Relaxed surfaces of IrCu11Ni14Co18 (R-3m)

Miller indices refer to the conventional cell with roughly a = 5.0 Å, c = 66.9 Å. A slab's termination, or an adsorbate's site, needn't be the most stable one. Unless it was free, the lattice is the bulk crystal's, which may come from another functional.

A (0001) slab with CO added as an adsorbate (CCo18Cu11IrNi14O, net moment 39.6 μB), relaxed in RPBE with the first 36 atoms held:
46
Lattice="5.0855 0 0 -2.5427 4.4041 0 0 0 34.8724" pbc="T T F"
Cu 0 0 5.941
Cu 2.543 0 5.926
Cu -1.271 2.202 5.926
Cu 1.271 2.202 5.926
Ni 0 1.467 8.028
Ni 2.543 1.468 8.026
Ni -1.272 3.671 8.028
Ni 1.272 3.671 8.028
Co 1.268 0.732 10.045
Co 3.818 0.732 10.045
Co 2.543 2.94 10.045
Ni 0 2.936 10.06
Co 0 1.453 12.054
Ni 2.543 1.468 12.058
Co -1.285 3.678 12.054
Co 1.285 3.678 12.054
Co 1.259 0.727 14.088
Co 3.826 0.727 14.088
Ni 0 2.936 14.08
Co 2.543 2.95 14.088
Co 0 1.454 16.104
Ni 2.543 1.468 16.112
Co -1.284 3.677 16.104
Co 1.284 3.677 16.104
Co 1.258 0.726 18.138
Co 3.828 0.726 18.138
Ni 0 2.936 18.133
Co 2.543 2.952 18.138
Co 0 1.464 20.146
Ni 2.543 1.468 20.132
Co -1.275 3.672 20.146
Co 1.275 3.672 20.146
Ni 1.268 0.732 22.168
Ni 3.817 0.732 22.168
Ni 0 2.936 22.178
Ni 2.543 2.94 22.168
Cu 1.271 2.2 24.282
Cu 3.812 2.2 24.282
Cu -0.001 4.404 24.282
Cu 2.542 4.403 24.292
Cu -0.002 1.467 26.466
Ir 2.541 1.465 26.541
Cu -1.272 3.666 26.466
Cu 1.269 3.667 26.466
C 2.539 1.461 28.393
O 2.537 1.459 29.558
